Relaxed structures from a DFT study of B on Si's site at the intrinsic stacking fault on (111) in SiC (F-43m)

They can include metastable forms, forms that only their symmetry keeps from distorting, and reference structures, such as a clean host or a free molecule. Many lattices were held, and may come from another functional. Learned potentials proposed many of the starting structures, and made any amorphous part.

A periodic cell with the fault and a point defect at one site (1 B, 132 C and 131 Si atoms, charge -1), relaxed in r2SCAN:
264
Lattice="9.2362 -5.3325 0 0 10.6651 0 0 0 27.6685" pbc="T T T"
C 4.619 -2.667 1.878
C 7.698 -2.667 1.878
C 0.001 0 1.878
C 3.08 -0.001 1.878
C 6.159 0 1.878
C 1.54 2.666 1.878
C 4.619 2.666 1.878
C 7.698 2.666 1.878
C 0.001 5.332 1.878
C 3.08 5.332 1.878
C 6.159 5.332 1.878
C 1.54 7.998 1.878
Si 6.159 -3.556 2.508
Si 1.54 -0.889 2.508
Si 4.619 -0.889 2.508
Si 7.698 -0.889 2.508
Si 0.001 1.777 2.508
Si 3.08 1.777 2.508
Si 6.159 1.777 2.508
Si 1.54 4.443 2.508
Si 4.619 4.443 2.508
Si 7.698 4.443 2.508
Si 0.001 7.11 2.508
Si 3.08 7.11 2.508
C 6.158 -3.556 4.394
C 1.54 -0.89 4.394
C 4.619 -0.889 4.394
C 7.698 -0.889 4.394
C 0 1.777 4.394
C 3.079 1.777 4.394
C 6.158 1.777 4.394
C 1.54 4.443 4.394
C 4.619 4.443 4.394
C 7.698 4.443 4.394
C 0.001 7.109 4.394
C 3.08 7.109 4.394
Si 7.698 -4.445 5.026
Si 3.08 -1.778 5.026
Si 6.158 -1.778 5.026
Si 1.54 0.888 5.026
Si 4.619 0.888 5.026
Si 7.698 0.888 5.026
Si 0.001 3.555 5.026
Si 3.08 3.555 5.026
Si 6.158 3.554 5.026
Si 1.54 6.221 5.026
Si 4.619 6.221 5.026
Si 0.001 8.887 5.026
C 7.697 -4.445 6.91
C 3.079 -1.778 6.909
C 6.158 -1.778 6.91
C 1.54 0.888 6.909
C 4.619 0.888 6.909
C 7.698 0.888 6.91
C 0 3.555 6.909
C 3.079 3.555 6.909
C 6.158 3.555 6.909
C 1.54 6.221 6.91
C 4.619 6.221 6.91
C 0 8.887 6.91
Si 4.619 -2.666 7.545
Si 7.698 -2.667 7.544
Si 0.001 0 7.544
Si 3.079 -0.001 7.543
Si 6.158 0 7.544
Si 1.54 2.666 7.543
Si 4.619 2.666 7.543
Si 7.697 2.665 7.544
Si 0.001 5.332 7.544
Si 3.079 5.332 7.544
Si 6.157 5.332 7.544
Si 1.54 7.999 7.544
C 4.619 -2.665 9.427
C 7.699 -2.668 9.426
C 0.001 0 9.425
C 3.079 0 9.422
C 6.158 0 9.425
C 1.54 2.666 9.422
C 4.618 2.666 9.422
C 7.696 2.665 9.426
C 0.002 5.331 9.426
C 3.079 5.332 9.425
C 6.156 5.331 9.426
C 1.539 8 9.426
Si 6.158 -3.555 10.06
Si 1.541 -0.885 10.064
Si 4.617 -0.885 10.064
Si 7.697 -0.889 10.059
Si 0.005 1.776 10.064
Si 3.079 1.777 10.058
Si 6.153 1.776 10.063
Si 1.543 4.44 10.064
Si 4.615 4.44 10.063
Si 7.697 4.443 10.059
Si 0 7.11 10.06
Si 3.079 7.11 10.059
C 6.158 -3.555 11.94
C 1.542 -0.882 11.943
C 4.616 -0.882 11.943
C 7.696 -0.888 11.937
C 0.008 1.776 11.943
C 3.079 1.777 11.924
C 6.15 1.776 11.943
C 1.545 4.437 11.943
C 4.613 4.437 11.943
C 7.698 4.444 11.937
C 0 7.11 11.94
C 3.079 7.108 11.937
Si 7.704 -4.442 12.574
Si 3.079 -1.777 12.575
Si 6.153 -1.773 12.574
Si 1.564 0.902 12.611
Si 4.595 0.902 12.611
Si 7.69 0.89 12.574
Si 3.079 3.527 12.611
Si 0.001 3.554 12.575
Si 6.157 3.554 12.575
Si 1.541 6.214 12.574
Si 4.617 6.214 12.574
Si 0.005 8.892 12.574
C 7.714 -4.439 14.459
C 6.145 -1.766 14.459
C 9.233 -1.776 14.457
C 1.638 0.945 14.497
C 4.52 0.945 14.497
C 7.681 0.894 14.459
C 3.079 3.441 14.497
C 6.162 3.557 14.457
C 1.543 6.204 14.459
C 4.615 6.204 14.459
C 0.013 8.899 14.459
C 3.079 8.883 14.457
Si 6.158 -3.556 15.083
Si 7.695 -0.888 15.083
Si 1.564 -0.848 15.082
Si 4.595 -0.848 15.082
Si 0.048 1.777 15.082
B 3.08 1.777 15.093
Si 6.11 1.777 15.082
Si 1.564 4.402 15.082
Si 4.595 4.402 15.082
Si 7.7 4.445 15.083
Si 0 7.11 15.082
Si 3.079 7.107 15.083
C 3.079 1.777 16.865
C 6.158 -3.555 16.975
C 1.543 -0.889 16.975
C 4.616 -0.889 16.975
C 7.696 -0.888 16.976
C 0.002 1.78 16.975
C 6.157 1.779 16.975
C 1.539 4.441 16.975
C 4.62 4.441 16.975
C 7.699 4.444 16.976
C 0.001 7.11 16.975
C 3.079 7.108 16.976
Si 7.703 -4.441 17.591
Si 3.079 -1.776 17.592
Si 6.153 -1.775 17.591
Si 1.567 0.904 17.558
Si 4.591 0.904 17.558
Si 7.692 0.891 17.591
Si 3.079 3.523 17.558
Si 0.002 3.554 17.592
Si 6.157 3.554 17.592
Si 1.54 6.215 17.591
Si 4.619 6.215 17.591
Si 0.006 8.89 17.591
C 7.699 -4.443 19.484
C 3.08 -1.779 19.485
C 6.157 -1.778 19.484
C 1.546 0.892 19.469
C 4.613 0.892 19.469
C 7.697 0.889 19.484
C 3.079 3.548 19.469
C 0 3.555 19.485
C 6.159 3.555 19.485
C 1.54 6.219 19.484
C 4.62 6.219 19.484
C 0.002 8.887 19.484
Si 7.697 -2.666 20.105
Si 0.008 0.003 20.097
Si 3.08 0.003 20.098
Si 6.152 0.003 20.097
Si 1.543 2.664 20.098
Si 4.616 2.664 20.098
Si 7.698 2.667 20.105
Si 0 5.332 20.105
Si 3.08 5.324 20.097
Si 6.16 5.332 20.106
Si 1.541 7.997 20.105
Si 4.618 7.997 20.106
C 4.619 -2.667 22
C 7.697 -2.666 22
C 0.003 0.001 21.995
C 3.08 0 21.996
C 6.156 0.001 21.995
C 1.541 2.666 21.996
C 4.619 2.666 21.996
C 7.698 2.666 22
C 0 5.332 22
C 3.08 5.329 21.995
C 6.159 5.332 22
C 1.54 7.998 22
Si 6.158 -3.555 22.622
Si 1.541 -0.889 22.62
Si 4.618 -0.889 22.62
Si 7.696 -0.888 22.62
Si 0.002 1.778 22.62
Si 3.08 1.777 22.619
Si 6.157 1.778 22.62
Si 1.54 4.442 22.62
Si 4.619 4.442 22.62
Si 7.7 4.444 22.62
Si 0.001 7.11 22.622
Si 3.08 7.107 22.62
C 6.158 -3.555 24.515
C 1.54 -0.889 24.513
C 4.619 -0.889 24.513
C 7.697 -0.889 24.513
C 0.001 1.777 24.513
C 3.08 1.777 24.513
C 6.158 1.777 24.513
C 1.54 4.443 24.513
C 4.619 4.443 24.513
C 7.699 4.444 24.513
C 0.001 7.11 24.515
C 3.08 7.109 24.513
Si 7.698 -4.444 25.14
Si 3.08 -1.778 25.139
Si 6.158 -1.778 25.14
Si 1.54 0.888 25.139
Si 4.619 0.889 25.139
Si 7.697 0.889 25.14
Si 0.001 3.555 25.139
Si 3.08 3.554 25.139
Si 6.159 3.555 25.139
Si 1.54 6.22 25.14
Si 4.619 6.22 25.14
Si 0.001 8.887 25.14
C 7.698 -4.444 27.031
C 3.08 -1.778 27.03
C 6.159 -1.778 27.031
C 1.541 0.888 27.031
C 4.619 0.888 27.031
C 7.698 0.888 27.031
C 0.001 3.555 27.03
C 3.08 3.554 27.031
C 6.159 3.555 27.03
C 1.541 6.22 27.031
C 4.619 6.22 27.031
C 0.001 8.887 27.031
Si 4.619 -2.667 27.658
Si 7.698 -2.667 27.658
Si 0.001 0 27.658
Si 3.08 -0.001 27.658
Si 6.158 0 27.658
Si 1.54 2.666 27.658
Si 4.619 2.666 27.658
Si 7.698 2.666 27.658
Si 0.001 5.332 27.658
Si 3.08 5.332 27.658
Si 6.159 5.332 27.658
Si 1.541 7.998 27.658

A periodic cell with the fault and a point defect at one site (1 B, 132 C and 131 Si atoms, charge -1), relaxed in r2SCAN:
264
Lattice="9.2362 -5.3325 0 0 10.6651 0 0 0 27.6685" pbc="T T T"
C 4.619 -2.666 1.881
C 7.697 -2.666 1.881
C 0 0 1.881
C 3.079 0 1.881
C 6.158 0 1.881
C 1.54 2.667 1.881
C 4.619 2.666 1.881
C 7.697 2.666 1.881
C 0 5.333 1.881
C 3.079 5.333 1.881
C 6.158 5.333 1.881
C 1.54 7.999 1.881
Si 6.158 -3.555 2.513
Si 1.54 -0.889 2.513
Si 4.619 -0.889 2.514
Si 7.697 -0.889 2.513
Si 0 1.778 2.513
Si 3.079 1.778 2.513
Si 6.158 1.778 2.513
Si 1.54 4.444 2.513
Si 4.618 4.444 2.513
Si 7.697 4.444 2.514
Si 0.001 7.11 2.513
Si 3.079 7.11 2.513
C 6.158 -3.555 4.396
C 1.54 -0.888 4.397
C 4.619 -0.889 4.398
C 7.698 -0.889 4.396
C 0 1.778 4.397
C 3.079 1.778 4.396
C 6.157 1.777 4.396
C 1.54 4.445 4.397
C 4.618 4.444 4.396
C 7.697 4.444 4.398
C 0 7.111 4.396
C 3.079 7.111 4.396
Si 7.697 -4.444 5.031
Si 3.079 -1.777 5.031
Si 6.159 -1.778 5.032
Si 1.54 0.889 5.031
Si 4.618 0.889 5.031
Si 7.697 0.889 5.029
Si 0.001 3.555 5.031
Si 3.079 3.555 5.031
Si 6.156 3.554 5.031
Si 1.54 6.223 5.031
Si 4.619 6.221 5.029
Si 0.001 8.888 5.031
C 7.698 -4.445 6.912
C 3.08 -1.777 6.912
C 6.161 -1.779 6.914
C 1.54 0.889 6.911
C 4.618 0.888 6.912
C 7.697 0.889 6.91
C 0.001 3.555 6.912
C 3.078 3.555 6.912
C 6.154 3.553 6.914
C 1.54 6.225 6.914
C 4.618 6.221 6.91
C 0 8.889 6.912
Si 4.619 -2.666 7.546
Si 6.158 -0.001 7.546
Si 7.696 2.666 7.545
Si 0.001 5.334 7.545
Si 3.079 5.334 7.545
Si 6.157 5.332 7.545
Si 7.703 -2.669 7.554
Si 0.002 0.001 7.551
Si 3.078 0.001 7.551
Si 1.54 2.665 7.551
Si 4.613 2.663 7.554
Si 1.54 8.005 7.554
C 4.621 -2.667 9.425
C 7.709 -2.673 9.437
C 0.001 0 9.425
C 3.079 0 9.426
C 6.16 -0.002 9.425
C 1.54 2.666 9.425
C 4.608 2.66 9.437
C 7.695 2.666 9.425
C 0.001 5.335 9.425
C 3.079 5.335 9.425
C 6.156 5.331 9.425
C 1.54 8.012 9.437
Si 6.164 -3.556 10.058
Si 1.54 -0.865 10.096
Si 4.616 -0.887 10.056
Si 7.701 -0.893 10.058
Si 0.021 1.766 10.096
Si 3.059 1.766 10.096
Si 6.152 1.776 10.058
Si 1.54 4.441 10.056
Si 4.615 4.44 10.058
Si 7.7 4.445 10.056
Si 0.002 7.116 10.058
Si 3.077 7.115 10.058
C 6.173 -3.561 11.937
C 4.622 -0.89 11.934
C 7.71 -0.899 11.937
C 6.143 1.772 11.937
C 1.54 4.447 11.934
C 4.607 4.433 11.937
C 7.695 4.442 11.934
C 0.004 7.125 11.937
C 3.077 7.126 11.937
C 1.54 -0.779 11.974
C 0.096 1.722 11.974
C 2.984 1.722 11.974
Si 7.745 -4.444 12.56
Si 6.161 -1.779 12.561
Si 3.056 -1.737 12.56
B 1.54 0.888 12.56
Si 4.572 0.889 12.56
Si 7.697 0.889 12.563
Si 0.024 3.514 12.56
Si 3.056 3.514 12.56
Si 6.156 3.554 12.561
Si 1.54 6.224 12.561
Si 4.619 6.221 12.563
Si 0.025 8.928 12.56
C 1.54 0.888 14.342
C 3.081 -1.776 14.453
C 6.159 -1.779 14.453
C 4.618 0.886 14.453
C 7.698 0.888 14.455
C 0.003 3.555 14.453
C 3.077 3.555 14.453
C 6.157 3.554 14.453
C 1.54 6.222 14.453
C 4.619 6.221 14.455
C 7.699 6.219 14.453
C -0.001 8.889 14.453
Si 1.54 -0.857 15.04
Si 0.029 1.761 15.04
Si 3.052 1.761 15.04
Si 6.164 -3.558 15.074
Si 4.617 -0.888 15.075
Si 7.702 -0.893 15.074
Si 6.153 1.775 15.074
Si 1.54 4.441 15.074
Si 4.614 4.44 15.074
Si 7.699 4.444 15.074
Si 0.001 7.115 15.074
Si 3.079 7.115 15.074
C 6.159 -3.556 16.972
C 1.54 -0.883 16.957
C 4.62 -0.89 16.972
C 7.698 -0.89 16.972
C 0.006 1.774 16.957
C 3.074 1.774 16.957
C 6.157 1.777 16.972
C 1.54 4.445 16.972
C 4.618 4.443 16.972
C 7.697 4.443 16.972
C 0.001 7.111 16.972
C 3.079 7.111 16.972
Si 7.703 -4.443 17.585
Si 3.076 -1.774 17.585
Si 6.158 -1.778 17.591
Si 1.54 0.888 17.585
Si 4.614 0.89 17.585
Si 7.698 0.888 17.591
Si 0.002 3.549 17.585
Si 3.078 3.549 17.585
Si 6.158 3.555 17.591
Si 1.54 6.221 17.591
Si 4.619 6.221 17.591
Si 0.005 8.891 17.585
C 7.699 -4.444 19.481
C 3.078 -1.777 19.481
C 6.158 -1.778 19.484
C 1.54 0.888 19.482
C 4.617 0.889 19.481
C 7.698 0.888 19.484
C 0.001 3.553 19.481
C 3.079 3.553 19.481
C 6.158 3.555 19.484
C 1.54 6.221 19.484
C 4.619 6.221 19.484
C 0.002 8.888 19.481
Si 4.618 -2.666 20.106
Si 7.698 -2.667 20.106
Si 0.002 0 20.106
Si 3.078 0 20.106
Si 6.157 0 20.106
Si 1.54 2.665 20.105
Si 4.618 2.666 20.106
Si 7.699 2.667 20.106
Si 0.001 5.331 20.106
Si 3.079 5.331 20.106
Si 6.159 5.333 20.106
Si 1.54 7.999 20.106
C 4.618 -2.666 21.999
C 7.697 -2.667 22
C 0.001 0 21.999
C 3.079 0 21.999
C 6.158 0 21.999
C 1.54 2.666 21.999
C 4.619 2.666 22
C 7.698 2.666 21.999
C 0 5.332 21.999
C 3.079 5.332 21.999
C 6.159 5.333 21.999
C 1.54 7.999 22
Si 6.158 -3.555 22.624
Si 1.54 -0.889 22.625
Si 4.618 -0.889 22.625
Si 7.697 -0.889 22.624
Si 0.001 1.777 22.624
Si 3.079 1.777 22.624
Si 6.158 1.778 22.624
Si 1.54 4.443 22.624
Si 4.619 4.444 22.624
Si 7.698 4.444 22.625
Si 0.001 7.11 22.624
Si 3.079 7.11 22.624
C 6.158 -3.555 24.515
C 1.54 -0.889 24.515
C 4.618 -0.889 24.515
C 7.697 -0.889 24.515
C 0 1.777 24.515
C 3.079 1.777 24.515
C 6.158 1.778 24.515
C 1.54 4.444 24.515
C 4.619 4.444 24.515
C 7.697 4.444 24.516
C 0 7.11 24.515
C 3.079 7.11 24.515
Si 7.697 -4.444 25.143
Si 3.079 -1.778 25.143
Si 6.158 -1.778 25.143
Si 1.54 0.889 25.143
Si 4.618 0.889 25.143
Si 7.697 0.889 25.143
Si 0 3.555 25.143
Si 3.079 3.555 25.143
Si 6.158 3.555 25.143
Si 1.54 6.221 25.143
Si 4.618 6.221 25.143
Si 0 8.888 25.143
C 7.697 -4.444 27.033
C 3.079 -1.777 27.033
C 6.158 -1.777 27.033
C 1.54 0.889 27.033
C 4.619 0.889 27.033
C 7.697 0.889 27.033
C 0 3.555 27.033
C 3.079 3.555 27.033
C 6.158 3.555 27.033
C 1.54 6.221 27.033
C 4.618 6.221 27.033
C 0 8.888 27.033
Si 4.618 -2.666 27.663
Si 7.697 -2.666 27.662
Si 0 0 27.663
Si 3.079 0 27.663
Si 6.158 0 27.663
Si 1.54 2.666 27.663
Si 4.618 2.666 27.662
Si 7.697 2.666 27.663
Si 0 5.333 27.663
Si 3.079 5.333 27.663
Si 6.158 5.333 27.663
Si 1.54 7.999 27.662

A periodic cell with the fault and a point defect at one site (1 B, 132 C and 131 Si atoms, charge -1), relaxed in r2SCAN:
264
Lattice="9.2362 -5.3325 0 0 10.6651 0 0 0 27.6685" pbc="T T T"
C 4.618 -2.667 1.876
C 7.697 -2.667 1.876
C 0 -0.001 1.876
C 3.079 -0.001 1.876
C 6.158 -0.001 1.876
C 1.54 2.665 1.876
C 4.619 2.665 1.876
C 7.697 2.665 1.876
C 0 5.331 1.876
C 3.079 5.331 1.876
C 6.158 5.332 1.876
C 1.54 7.998 1.876
Si 6.158 -3.556 2.504
Si 1.54 -0.89 2.503
Si 4.618 -0.89 2.504
Si 7.697 -0.89 2.504
Si 0 1.777 2.503
Si 3.079 1.777 2.503
Si 6.158 1.777 2.504
Si 1.54 4.443 2.504
Si 4.619 4.443 2.504
Si 7.697 4.443 2.504
Si 0.001 7.109 2.504
Si 3.079 7.109 2.504
C 6.158 -3.556 4.392
C 1.54 -0.89 4.392
C 4.618 -0.89 4.392
C 7.697 -0.89 4.392
C 0 1.777 4.392
C 3.079 1.777 4.392
C 6.158 1.777 4.392
C 1.54 4.443 4.392
C 4.619 4.443 4.392
C 7.697 4.443 4.392
C 0 7.109 4.392
C 3.079 7.109 4.392
Si 7.697 -4.445 5.022
Si 3.079 -1.778 5.022
Si 6.158 -1.778 5.022
Si 1.54 0.888 5.021
Si 4.619 0.888 5.022
Si 7.697 0.888 5.022
Si 0 3.554 5.022
Si 3.079 3.554 5.022
Si 6.158 3.554 5.022
Si 1.54 6.22 5.022
Si 4.619 6.22 5.022
Si 0 8.887 5.022
C 7.697 -4.444 6.907
C 3.079 -1.778 6.907
C 6.158 -1.778 6.907
C 1.54 0.888 6.907
C 4.618 0.888 6.907
C 7.697 0.888 6.908
C 0 3.555 6.907
C 3.079 3.555 6.907
C 6.158 3.554 6.907
C 1.54 6.22 6.907
C 4.618 6.221 6.908
C 0 8.887 6.907
Si 4.619 -2.667 7.54
Si 7.697 -2.667 7.539
Si 0 -0.001 7.539
Si 3.079 -0.001 7.539
Si 6.158 -0.001 7.54
Si 1.54 2.666 7.539
Si 4.618 2.666 7.539
Si 7.697 2.666 7.54
Si 0 5.332 7.54
Si 3.079 5.332 7.54
Si 6.158 5.332 7.54
Si 1.54 7.998 7.539
C 4.619 -2.667 9.423
C 7.697 -2.667 9.422
C 0 -0.001 9.421
C 3.079 -0.001 9.421
C 6.158 -0.001 9.423
C 1.54 2.666 9.421
C 4.618 2.666 9.422
C 7.697 2.666 9.423
C 0 5.332 9.423
C 3.079 5.332 9.423
C 6.158 5.332 9.423
C 1.54 7.998 9.422
Si 6.158 -3.556 10.057
Si 1.54 -0.89 10.055
Si 4.618 -0.889 10.057
Si 7.698 -0.89 10.057
Si 0 1.777 10.055
Si 3.079 1.777 10.055
Si 6.157 1.777 10.057
Si 1.539 4.442 10.057
Si 4.618 4.443 10.057
Si 7.698 4.444 10.057
Si 0 7.11 10.057
Si 3.079 7.11 10.057
C 6.159 -3.556 11.938
C 1.54 -0.889 11.933
C 4.617 -0.888 11.938
C 7.698 -0.89 11.938
C 0.001 1.777 11.933
C 3.079 1.777 11.933
C 6.157 1.777 11.938
C 1.54 4.442 11.938
C 4.617 4.443 11.938
C 7.698 4.444 11.938
C 0 7.111 11.938
C 3.079 7.111 11.938
Si 7.702 -4.443 12.581
Si 3.075 -1.775 12.581
Si 6.157 -1.777 12.576
Si 1.54 0.888 12.575
Si 4.614 0.89 12.581
Si 7.697 0.888 12.576
Si 0.001 3.55 12.581
Si 3.078 3.55 12.581
Si 6.158 3.555 12.576
Si 1.54 6.22 12.576
Si 4.618 6.221 12.576
Si 0.004 8.89 12.581
C 1.54 0.888 14.445
C 7.705 -4.442 14.466
C 3.073 -1.772 14.466
C 6.158 -1.778 14.459
C 4.61 0.89 14.466
C 7.697 0.888 14.462
C 0.003 3.547 14.466
C 3.077 3.547 14.466
C 6.157 3.554 14.459
C 1.54 6.222 14.459
C 4.618 6.221 14.462
C 0.006 8.893 14.466
Si 6.164 -3.557 15.096
Si 1.54 -0.861 15.134
Si 4.617 -0.888 15.097
Si 7.702 -0.894 15.096
Si 0.025 1.763 15.134
Si 3.055 1.763 15.134
Si 6.151 1.775 15.096
Si 1.54 4.442 15.097
Si 4.614 4.438 15.096
Si 7.699 4.444 15.097
Si 0.002 7.116 15.096
Si 3.077 7.116 15.096
C 6.174 -3.561 16.981
C 4.621 -0.891 16.981
C 7.709 -0.901 16.981
C 1.54 -0.776 17.019
C 0.099 1.72 17.019
C 2.981 1.72 17.019
C 6.142 1.772 16.981
C 1.54 4.446 16.981
C 4.607 4.431 16.981
C 7.695 4.441 16.981
C 0.005 7.125 16.981
C 3.075 7.125 16.981
Si 7.745 -4.442 17.599
Si 6.16 -1.779 17.601
Si 3.053 -1.739 17.599
B 1.54 0.888 17.616
Si 4.571 0.891 17.6
Si 7.697 0.888 17.6
Si 0.022 3.511 17.599
Si 3.058 3.511 17.599
Si 6.156 3.553 17.601
Si 1.54 6.222 17.601
Si 4.619 6.22 17.6
Si 0.027 8.926 17.599
C 1.54 0.888 19.375
C 7.699 -4.445 19.487
C 3.079 -1.777 19.487
C 6.159 -1.779 19.488
C 4.617 0.887 19.487
C 7.698 0.888 19.487
C 0.002 3.553 19.487
C 3.079 3.553 19.487
C 6.158 3.553 19.488
C 1.54 6.221 19.488
C 4.619 6.22 19.487
C 0.001 8.888 19.487
Si 4.615 -2.664 20.105
Si 7.701 -2.669 20.106
Si 0.028 0.015 20.073
Si 3.052 0.015 20.073
Si 6.154 0.001 20.105
Si 1.54 2.633 20.073
Si 4.616 2.663 20.106
Si 7.702 2.668 20.105
Si 0.002 5.326 20.105
Si 3.079 5.326 20.105
Si 6.163 5.333 20.105
Si 1.54 8.002 20.106
C 7.697 -2.667 22
C 0.007 0.003 21.984
C 3.073 0.003 21.984
C 6.157 0 21.998
C 1.54 2.658 21.984
C 4.619 2.665 22
C 7.699 2.665 21.999
C 0 5.33 21.999
C 3.08 5.33 21.999
C 6.159 5.332 21.999
C 1.54 7.997 22
C 4.618 7.998 21.998
Si 6.158 -3.555 22.619
Si 1.54 -0.886 22.613
Si 4.612 -0.886 22.611
Si 7.697 -0.89 22.619
Si 0.004 1.775 22.613
Si 3.076 1.775 22.614
Si 6.158 1.777 22.619
Si 1.54 4.435 22.611
Si 4.62 4.442 22.619
Si 7.704 4.447 22.611
Si 0.002 7.108 22.619
Si 3.079 7.108 22.619
C 6.157 -3.556 24.513
C 1.54 -0.889 24.51
C 4.616 -0.888 24.509
C 7.697 -0.89 24.513
C 0.001 1.776 24.51
C 3.079 1.776 24.51
C 6.159 1.777 24.513
C 1.54 4.44 24.509
C 4.619 4.443 24.513
C 7.7 4.444 24.509
C 0.001 7.108 24.513
C 3.079 7.109 24.513
Si 7.698 -4.444 25.134
Si 3.078 -1.778 25.134
Si 6.156 -1.777 25.134
Si 1.54 0.888 25.134
Si 4.618 0.888 25.134
Si 7.697 0.888 25.137
Si 0 3.553 25.134
Si 3.079 3.553 25.134
Si 6.16 3.555 25.134
Si 1.54 6.218 25.134
Si 4.619 6.22 25.136
Si 0.001 8.887 25.134
C 7.697 -4.445 27.028
C 3.079 -1.778 27.028
C 6.157 -1.778 27.028
C 1.54 0.888 27.028
C 4.619 0.888 27.028
C 7.697 0.888 27.029
C 0 3.554 27.028
C 3.079 3.554 27.028
C 6.159 3.554 27.028
C 1.54 6.219 27.028
C 4.619 6.22 27.029
C 0.001 8.887 27.028
Si 4.618 -2.667 27.654
Si 7.697 -2.667 27.653
Si 0.001 -0.001 27.653
Si 3.079 -0.001 27.653
Si 6.158 -0.001 27.654
Si 1.54 2.665 27.653
Si 4.619 2.665 27.653
Si 7.698 2.665 27.654
Si 0 5.331 27.654
Si 3.079 5.331 27.654
Si 6.158 5.332 27.654
Si 1.54 7.997 27.653
